Relaxed crystal structures

MgIn2C2 (P-3m1), relaxed in r2SCAN:
{"group": "P-3m1", "cell": {"a": 3.669, "c": 6.546}, "sites": [["Mg", "1a", 0, 0, 0], ["In", "2d", "1/3", "2/3", 0.3285], ["C", "2d", "1/3", "2/3", 0.7781]]}

CaIn2C2 (P-3m1), relaxed in r2SCAN:
{"group": "P-3m1", "cell": {"a": 3.774, "c": 6.713}, "sites": [["Ca", "1a", 0, 0, 0], ["In", "2d", "1/3", "2/3", 0.3437], ["C", "2d", "1/3", "2/3", 0.7506]]}

BaIn2C2 (P-3m1), relaxed in r2SCAN:
{"group": "P-3m1", "cell": {"a": 3.905, "c": 7.263}, "sites": [["Ba", "1a", 0, 0, 0], ["In", "2d", "1/3", "2/3", 0.3619], ["C", "2d", "1/3", "2/3", 0.7188]]}

MgIn2Ge2 (P-3m1), relaxed in r2SCAN:
{"group": "P-3m1", "cell": {"a": 4.361, "c": 7.103}, "sites": [["Mg", "1a", 0, 0, 0], ["In", "2d", "1/3", "2/3", 0.3597], ["Ge", "2d", "1/3", "2/3", 0.7854]]}
